Relaxed structures from a DFT study of Zn on Ge's site at the 30° Shockley partial in Ge (Fd-3m)

They can include metastable forms and reference structures, such as a clean host or a free molecule. Learned potentials proposed many of the starting structures, and made any amorphous part.

The defect in the dipole's cell (Ge575Zn), relaxed in r2SCAN:
576
Lattice="21.4749 -19.7064 0.976 20.3655 19.7064 -0.8394 0 0 16.0607" pbc="T T T"
Ge 12.511 9.424 -0.338
Ge 28.772 10.252 -0.284
Ge 17.223 6.145 -0.165
Ge 26.5 6.958 -0.191
Ge 19.524 9.418 -0.155
Ge 26.472 9.41 -0.202
Ge 14.851 10.235 -0.22
Ge 21.844 10.233 -0.152
Ge 14.875 12.707 -0.198
Ge 24.166 13.513 -0.151
Ge 21.947 2.861 -0.051
Ge 17.279 3.685 -0.094
Ge 24.252 3.681 -0.078
Ge 24.192 6.137 -0.137
Ge 19.546 6.957 -0.137
Ge 21.851 12.694 -0.123
Ge 17.214 13.518 -0.134
Ge 17.279 15.983 -0.054
Ge 24.204 15.972 -0.084
Ge 19.618 16.809 -0.031
Ge 19.75 -0.415 0.088
Ge 15.199 0.404 0.073
Ge 22.052 0.403 0.066
Ge 12.934 -0.429 0.152
Ge 12.97 -2.901 0.286
Ge 26.892 -2.866 0.271
Ge 29.326 -6.953 0.429
Ge 10.747 -6.303 0.457
Ge 31.661 -6.095 0.534
Ge 10.74 -3.896 0.455
Ge 31.65 -3.605 0.461
Ge 8.408 -7.022 0.578
Ge 6.141 -2.893 0.694
Ge 34.023 -2.831 0.866
Ge 6.206 -0.408 0.869
Ge 3.95 0.431 0.968
Ge 41.297 -0.426 1.102
Ge 39.011 0.417 1.163
Ge 4.231 2.889 1.2
Ge 34.251 -0.377 1.315
Ge 6.6 3.69 1.278
Ge 6.647 6.157 1.369
Ge 34.558 3.757 1.489
Ge 34.581 6.199 1.538
Ge 8.996 6.941 1.581
Ge 11.346 10.268 1.643
Ge 32.243 3.007 1.708
Ge 13.71 6.137 1.746
Ge 29.953 7.026 1.682
Ge 29.938 9.461 1.701
Ge 9.6 -0.653 1.789
Ge 11.434 2.811 1.752
Ge 13.754 3.671 1.832
Ge 27.667 6.153 1.81
Ge 16.039 6.958 1.826
Ge 16.027 9.423 1.802
Ge 18.356 10.237 1.848
Ge 25.314 10.226 1.814
Ge 25.312 12.678 1.838
Ge 18.459 2.863 1.939
Ge 25.421 2.866 1.935
Ge 20.773 3.679 1.945
Ge 27.717 3.697 1.862
Ge 20.713 6.137 1.881
Ge 23.027 6.953 1.87
Ge 23.001 9.41 1.853
Ge 18.372 12.7 1.878
Ge 20.698 13.518 1.892
Ge 23.076 16.808 1.948
Ge 30.076 -0.394 2.026
Ge 25.54 0.407 2.036
Ge 20.754 15.979 1.97
Ge 16.286 -0.419 2.135
Ge 23.244 -0.416 2.074
Ge 11.748 0.384 2.132
Ge 18.587 0.407 2.093
Ge 18.76 -16.818 2.193
Ge 21.082 -15.986 2.168
Ge 21.138 -13.527 2.249
Ge 21.069 -3.689 2.214
Ge 16.423 -2.876 2.227
Ge 23.382 -2.872 2.22
Ge 16.522 -12.692 2.305
Ge 23.464 -12.707 2.264
Ge 16.525 -10.24 2.334
Ge 23.482 -10.245 2.299
Ge 18.836 -9.421 2.295
Ge 25.81 -9.431 2.347
Ge 18.813 -6.965 2.282
Ge 25.8 -6.967 2.327
Ge 14.173 -6.166 2.348
Ge 21.127 -6.147 2.272
Ge 14.129 -3.71 2.292
Ge 28.086 -3.679 2.325
Ge 32.23 0.647 2.348
Ge 28.128 -6.145 2.409
Ge 9.581 -3.009 2.429
Ge 30.408 -2.82 2.405
Ge 30.492 -10.28 2.513
Ge 11.895 -9.461 2.457
Ge 11.881 -7.022 2.479
Ge 32.839 -6.953 2.573
Ge 7.253 -6.216 2.605
Ge 7.275 -3.777 2.648
Ge 35.188 -6.163 2.775
Ge 7.579 0.378 2.796
Ge 35.228 -3.694 2.856
Ge 37.6 -2.895 2.934
Ge 2.837 -0.426 2.967
Ge 0.553 0.418 3.028
Ge 37.888 -0.436 3.158
Ge 35.625 0.398 3.251
Ge 7.8 2.825 3.267
Ge 35.692 2.882 3.448
Ge 10.175 6.081 3.624
Ge 33.429 7.005 3.568
Ge 10.171 3.585 3.685
Ge 31.104 3.882 3.696
Ge 31.09 6.291 3.694
Ge 12.51 6.938 3.726
Ge 12.513 9.422 3.68
Ge 28.784 10.247 3.735
Ge 26.506 6.967 3.825
Ge 26.476 9.419 3.814
Ge 14.85 10.24 3.797
Ge 14.869 12.713 3.823
Ge 14.949 2.855 3.884
Ge 28.872 2.889 3.873
Ge 17.272 3.678 3.925
Ge 24.256 3.683 3.939
Ge 17.217 6.14 3.851
Ge 24.199 6.14 3.878
Ge 19.54 6.955 3.879
Ge 19.523 9.417 3.859
Ge 21.843 10.235 3.863
Ge 21.857 12.696 3.889
Ge 17.209 13.519 3.887
Ge 24.176 13.515 3.862
Ge 24.226 15.975 3.927
Ge 28.914 0.416 4.019
Ge 21.951 2.863 3.964
Ge 17.264 15.982 3.971
Ge 19.602 16.808 3.988
Ge 19.789 -0.413 4.094
Ge 26.643 -0.411 4.091
Ge 15.074 0.402 4.123
Ge 22.085 0.407 4.075
Ge 22.219 -16.816 4.171
Ge 17.629 -15.983 4.223
Ge 24.558 -15.985 4.191
Ge 17.595 -3.695 4.236
Ge 19.898 -2.87 4.21
Ge 12.766 -0.454 4.231
Ge 17.669 -13.524 4.296
Ge 24.62 -13.523 4.276
Ge 19.984 -12.703 4.266
Ge 26.959 -12.712 4.341
Ge 19.994 -10.243 4.299
Ge 22.314 -9.426 4.303
Ge 15.345 -6.974 4.343
Ge 22.295 -6.966 4.29
Ge 17.651 -6.151 4.291
Ge 24.617 -6.152 4.319
Ge 24.564 -3.693 4.252
Ge 12.971 -2.902 4.308
Ge 26.88 -2.861 4.294
Ge 13.067 -10.268 4.433
Ge 26.987 -10.242 4.368
Ge 15.366 -9.426 4.351
Ge 29.335 -6.946 4.443
Ge 29.326 -9.43 4.491
Ge 10.699 -6.172 4.483
Ge 31.673 -6.092 4.541
Ge 10.682 -3.709 4.488
Ge 31.683 -3.598 4.479
Ge 8.402 -7.014 4.599
Ge 6.184 -2.923 4.7
Ge 6.403 -0.457 4.815
Ge 34.075 -2.855 4.868
Ge 4.102 0.411 4.932
Ge 32.31 0.639 4.925
Ge 34.454 -0.421 5.241
Ge 41.233 -0.426 5.155
Ge 38.947 0.414 5.228
Ge 4.254 2.879 5.204
Ge 6.615 3.682 5.273
Ge 6.657 6.152 5.372
Ge 34.586 3.769 5.48
Ge 32.288 2.99 5.609
Ge 34.59 6.207 5.553
Ge 9.002 6.941 5.59
Ge 29.955 7.02 5.741
Ge 29.94 9.457 5.735
Ge 11.344 10.273 5.657
Ge 11.402 2.794 5.782
Ge 13.699 6.125 5.766
Ge 27.663 6.156 5.829
Ge 16.032 6.949 5.842
Ge 16.024 9.415 5.815
Ge 25.311 10.224 5.832
Ge 13.736 3.653 5.853
Ge 27.712 3.701 5.881
Ge 20.715 6.139 5.894
Ge 23.028 6.954 5.884
Ge 23 9.41 5.868
Ge 18.355 10.231 5.863
Ge 18.376 12.695 5.89
Ge 25.305 12.674 5.86
Ge 20.702 13.516 5.904
Ge 30.271 -0.359 5.95
Ge 18.464 2.864 5.952
Ge 25.418 2.868 5.956
Ge 20.776 3.682 5.959
Ge 20.759 15.977 5.976
Ge 23.084 16.809 5.953
Ge 16.323 -0.42 6.102
Ge 23.225 -0.416 6.113
Ge 18.614 0.409 6.079
Ge 25.514 0.411 6.094
Ge 18.752 -16.818 6.217
Ge 21.075 -15.984 6.191
Ge 21.069 -3.69 6.232
Ge 16.427 -2.877 6.234
Ge 23.38 -2.872 6.239
Ge 21.134 -13.524 6.268
Ge 16.529 -12.687 6.318
Ge 23.46 -12.7 6.283
Ge 16.527 -10.236 6.35
Ge 23.483 -10.238 6.314
Ge 18.838 -9.42 6.312
Ge 18.813 -6.964 6.302
Ge 25.81 -6.956 6.341
Ge 21.125 -6.147 6.291
Ge 14.134 -3.714 6.313
Ge 28.109 -3.657 6.338
Ge 11.574 0.358 6.256
Ge 11.897 -9.467 6.445
Ge 25.814 -9.422 6.364
Ge 11.886 -7.029 6.441
Ge 14.179 -6.169 6.355
Ge 28.142 -6.129 6.421
Ge 30.444 -2.798 6.411
Ge 30.493 -10.279 6.526
Ge 32.834 -6.946 6.595
Ge 7.244 -6.217 6.629
Ge 9.548 -2.998 6.579
Ge 7.252 -3.781 6.699
Ge 35.181 -6.16 6.8
Ge 35.222 -3.69 6.897
Ge 2.903 -0.423 6.923
Ge 7.392 0.416 6.92
Ge 37.584 -2.887 6.962
Ge 0.617 0.418 6.996
Ge 37.759 -0.417 7.219
Ge 9.528 -0.645 7.253
Ge 35.461 0.437 7.337
Ge 7.763 2.848 7.302
Ge 35.655 2.907 7.479
Ge 10.165 6.086 7.643
Ge 33.433 7.004 7.587
Ge 10.152 3.593 7.706
Ge 31.169 3.704 7.706
Ge 31.135 6.163 7.698
Ge 12.503 6.94 7.742
Ge 12.51 9.425 7.694
Ge 28.772 10.256 7.748
Ge 26.5 6.958 7.845
Ge 26.473 9.41 7.829
Ge 14.851 10.233 7.809
Ge 14.876 12.702 7.832
Ge 14.963 2.854 7.897
Ge 28.88 2.89 7.882
Ge 17.279 3.686 7.938
Ge 17.223 6.146 7.866
Ge 24.192 6.139 7.894
Ge 19.545 6.958 7.895
Ge 19.523 9.419 7.877
Ge 21.843 10.234 7.88
Ge 21.849 12.694 7.909
Ge 17.214 13.516 7.896
Ge 24.165 13.514 7.88
Ge 24.203 15.972 7.948
Ge 29.08 0.441 7.984
Ge 21.948 2.861 7.981
Ge 24.254 3.684 7.958
Ge 17.277 15.979 7.979
Ge 19.617 16.809 7.997
Ge 19.751 -0.414 8.121
Ge 26.771 -0.404 8.068
Ge 15.197 0.405 8.106
Ge 22.052 0.404 8.103
Ge 22.233 -16.816 8.178
Ge 17.61 -15.987 8.244
Ge 24.569 -15.987 8.195
Ge 19.892 -2.871 8.226
Ge 12.932 -0.429 8.184
Ge 17.661 -13.527 8.314
Ge 24.626 -13.525 8.283
Ge 19.978 -12.705 8.284
Ge 19.996 -10.244 8.315
Ge 22.316 -9.424 8.319
Ge 22.303 -6.963 8.303
Ge 17.641 -6.149 8.308
Ge 24.625 -6.146 8.333
Ge 17.588 -3.691 8.252
Ge 24.577 -3.684 8.264
Ge 12.969 -2.901 8.317
Ge 26.9 -2.858 8.31
Ge 26.966 -12.719 8.35
Ge 13.052 -10.253 8.45
Ge 26.989 -10.247 8.381
Ge 15.361 -9.431 8.369
Ge 15.335 -6.978 8.361
Ge 29.325 -9.429 8.504
Ge 29.331 -6.944 8.461
Ge 10.747 -6.302 8.488
Ge 10.739 -3.895 8.486
Ge 31.671 -3.587 8.51
Ge 8.407 -7.019 8.609
Ge 31.665 -6.083 8.562
Ge 6.139 -2.892 8.726
Ge 34.047 -2.823 8.897
Ge 6.203 -0.406 8.9
Ge 3.946 0.431 8.999
Ge 41.301 -0.425 9.128
Ge 39.017 0.415 9.192
Ge 4.23 2.889 9.231
Ge 34.267 -0.375 9.336
Ge 6.599 3.69 9.308
Ge 6.647 6.157 9.398
Ge 34.553 3.749 9.531
Ge 34.584 6.19 9.576
Ge 8.995 6.942 9.61
Ge 32.255 2.954 9.748
Ge 29.964 7.011 9.707
Ge 29.943 9.45 9.723
Ge 11.343 10.274 9.672
Ge 9.597 -0.652 9.82
Ge 11.432 2.811 9.782
Ge 13.709 6.138 9.776
Ge 27.674 6.146 9.839
Ge 16.025 9.425 9.834
Ge 25.314 10.226 9.846
Ge 13.753 3.671 9.863
Ge 27.735 3.689 9.91
Ge 20.714 6.138 9.912
Ge 16.038 6.959 9.857
Ge 23.029 6.953 9.903
Ge 23.002 9.409 9.884
Ge 18.354 10.237 9.88
Ge 18.369 12.701 9.91
Ge 25.312 12.677 9.868
Ge 20.696 13.518 9.924
Ge 18.46 2.863 9.97
Ge 25.434 2.863 9.964
Ge 20.774 3.679 9.976
Ge 20.749 15.979 10.001
Ge 23.072 16.808 9.978
Ge 23.267 -0.414 10.1
Ge 30.149 -0.362 10.066
Ge 18.587 0.407 10.125
Ge 25.573 0.407 10.068
Ge 18.758 -16.818 10.227
Ge 21.08 -15.987 10.2
Ge 21.074 -3.686 10.243
Ge 23.389 -2.87 10.25
Ge 16.286 -0.419 10.166
Ge 11.746 0.384 10.164
Ge 21.138 -13.527 10.28
Ge 16.522 -12.693 10.339
Ge 23.463 -12.707 10.294
Ge 23.483 -10.244 10.329
Ge 18.837 -9.42 10.325
Ge 18.816 -6.963 10.312
Ge 21.13 -6.145 10.302
Ge 14.129 -3.71 10.322
Ge 16.423 -2.876 10.258
Ge 16.527 -10.24 10.365
Ge 25.812 -9.429 10.377
Ge 25.804 -6.964 10.357
Ge 14.173 -6.166 10.377
Ge 28.132 -6.138 10.441
Ge 28.103 -3.67 10.359
Ge 30.42 -2.797 10.447
Ge 30.491 -10.278 10.542
Ge 11.897 -9.463 10.487
Ge 11.882 -7.023 10.508
Ge 9.58 -3.009 10.46
Ge 32.314 0.623 10.458
Ge 32.835 -6.945 10.608
Ge 7.253 -6.216 10.636
Ge 7.274 -3.777 10.679
Ge 35.187 -6.168 10.802
Ge 7.576 0.378 10.826
Ge 35.232 -3.704 10.889
Ge 37.6 -2.894 10.966
Ge 2.832 -0.425 10.999
Ge 0.546 0.416 11.061
Ge 37.899 -0.437 11.187
Ge 35.632 0.371 11.295
Ge 7.799 2.826 11.298
Ge 35.675 2.864 11.496
Ge 33.43 7.004 11.602
Ge 10.17 3.586 11.715
Ge 10.174 6.083 11.654
Ge 31.096 6.27 11.719
Ge 12.511 9.425 11.709
Ge 31.142 3.863 11.754
Ge 12.508 6.94 11.756
Ge 26.479 9.415 11.842
Ge 14.847 10.243 11.829
Ge 28.79 10.237 11.761
Ge 14.949 2.855 11.914
Ge 28.903 2.87 11.912
Ge 17.217 6.14 11.882
Ge 24.204 6.137 11.907
Ge 19.54 6.955 11.91
Ge 26.513 6.962 11.854
Ge 19.522 9.417 11.89
Ge 21.843 10.234 11.894
Ge 14.865 12.717 11.856
Ge 21.856 12.696 11.92
Ge 17.205 13.52 11.92
Ge 24.175 13.514 11.892
Ge 21.957 2.862 11.993
Ge 17.272 3.678 11.955
Ge 24.264 3.679 11.968
Ge 17.26 15.984 12.004
Ge 24.224 15.975 11.957
Ge 19.598 16.808 12.021
Ge 19.797 -0.412 12.121
Ge 26.695 -0.405 12.12
Ge 22.098 0.406 12.1
Ge 28.986 0.399 12.1
Ge 22.216 -16.817 12.201
Ge 24.555 -15.987 12.222
Ge 19.901 -2.87 12.239
Ge 15.074 0.401 12.153
Ge 17.609 -15.99 12.255
Ge 17.669 -13.529 12.328
Ge 24.619 -13.525 12.306
Ge 19.983 -12.705 12.296
Ge 19.995 -10.243 12.329
Ge 22.314 -9.426 12.332
Ge 22.297 -6.965 12.319
Ge 24.62 -6.152 12.348
Ge 17.653 -6.15 12.321
Ge 17.597 -3.694 12.265
Ge 24.572 -3.69 12.28
Ge 12.971 -2.903 12.338
Ge 26.89 -2.86 12.327
Ge 12.765 -0.454 12.262
Ge 26.958 -12.714 12.371
Ge 26.985 -10.244 12.399
Ge 15.368 -9.425 12.382
Ge 15.347 -6.973 12.372
Ge 13.07 -10.27 12.463
Ge 29.324 -9.43 12.52
Ge 29.333 -6.947 12.475
Ge 10.7 -6.174 12.512
Ge 10.682 -3.711 12.517
Ge 31.686 -3.582 12.53
Ge 8.405 -7.021 12.626
Ge 31.665 -6.077 12.574
Ge 6.183 -2.923 12.731
Ge 6.401 -0.457 12.847
Ge 34.091 -2.846 12.891
Ge 4.099 0.41 12.964
Zn 32.287 0.624 13.002
Ge 34.4 -0.423 13.244
Ge 41.227 -0.426 13.193
Ge 4.253 2.878 13.234
Ge 38.937 0.41 13.267
Ge 6.614 3.681 13.304
Ge 6.656 6.152 13.403
Ge 34.538 3.776 13.51
Ge 34.6 6.207 13.583
Ge 9.001 6.941 13.62
Ge 32.275 2.908 13.675
Ge 11.343 10.274 13.687
Ge 11.402 2.794 13.812
Ge 13.698 6.125 13.796
Ge 29.961 7.011 13.766
Ge 16.023 9.418 13.846
Ge 29.942 9.448 13.764
Ge 13.736 3.653 13.882
Ge 27.724 3.693 13.906
Ge 20.717 6.138 13.923
Ge 27.668 6.149 13.86
Ge 16.031 6.95 13.872
Ge 23.031 6.952 13.911
Ge 23.001 9.408 13.897
Ge 18.354 10.232 13.893
Ge 25.313 10.222 13.86
Ge 18.374 12.696 13.921
Ge 25.306 12.673 13.889
Ge 20.701 13.516 13.935
Ge 18.465 2.864 13.981
Ge 25.427 2.864 13.987
Ge 20.777 3.68 13.987
Ge 20.759 15.978 14.007
Ge 23.084 16.809 13.984
Ge 16.325 -0.42 14.131
Ge 23.236 -0.416 14.141
Ge 30.355 -0.352 14.073
Ge 18.616 0.408 14.106
Ge 25.532 0.406 14.113
Ge 18.744 -16.82 14.246
Ge 21.068 -15.988 14.221
Ge 21.131 -13.528 14.298
Ge 16.533 -12.679 14.347
Ge 23.455 -12.707 14.313
Ge 23.478 -10.245 14.345
Ge 18.842 -9.415 14.342
Ge 18.816 -6.96 14.332
Ge 21.129 -6.145 14.32
Ge 14.135 -3.714 14.342
Ge 21.071 -3.687 14.261
Ge 16.428 -2.878 14.264
Ge 23.385 -2.871 14.266
Ge 11.574 0.358 14.286
Ge 16.533 -10.23 14.38
Ge 25.807 -9.434 14.394
Ge 25.8 -6.971 14.372
Ge 14.179 -6.17 14.385
Ge 28.101 -3.686 14.367
Ge 11.898 -9.468 14.474
Ge 11.886 -7.029 14.471
Ge 28.127 -6.15 14.452
Ge 30.409 -2.793 14.454
Ge 30.492 -10.279 14.556
Ge 32.83 -6.946 14.621
Ge 9.548 -2.999 14.608
Ge 7.246 -6.222 14.657
Ge 7.253 -3.785 14.727
Ge 35.174 -6.155 14.834
Ge 35.217 -3.681 14.925
Ge 7.393 0.416 14.949
Ge 37.578 -2.883 14.996
Ge 2.902 -0.424 14.957
Ge 0.614 0.417 15.031
Ge 9.529 -0.646 15.282
Ge 37.737 -0.414 15.26
Ge 35.42 0.432 15.336
Ge 7.764 2.848 15.332
Ge 35.64 2.902 15.493
Ge 33.429 7.008 15.609
Ge 10.153 3.592 15.737
Ge 31.161 3.729 15.706
Ge 10.165 6.086 15.673
Ge 31.127 6.178 15.745
Ge 12.503 6.94 15.772
Ge 14.963 2.854 15.926
Ge 28.882 2.882 15.915
Ge 29.044 0.422 15.99
Ge 26.744 -0.411 16.116
Ge 22.231 -16.817 16.207
Ge 24.568 -15.989 16.225
Ge 17.599 -15.991 16.272
Ge 17.66 -13.529 16.342
Ge 24.625 -13.527 16.314
Ge 19.977 -12.707 16.314
Ge 19.994 -10.245 16.346
Ge 22.314 -9.426 16.349
Ge 22.299 -6.965 16.335
Ge 17.642 -6.149 16.338
Ge 17.588 -3.691 16.282
Ge 24.569 -3.689 16.296
Ge 19.893 -2.871 16.256
Ge 26.965 -12.722 16.381
Ge 26.986 -10.251 16.412
Ge 15.361 -9.429 16.398
Ge 15.335 -6.977 16.391
Ge 24.621 -6.151 16.362
Ge 13.051 -10.25 16.48
Ge 29.323 -9.435 16.536
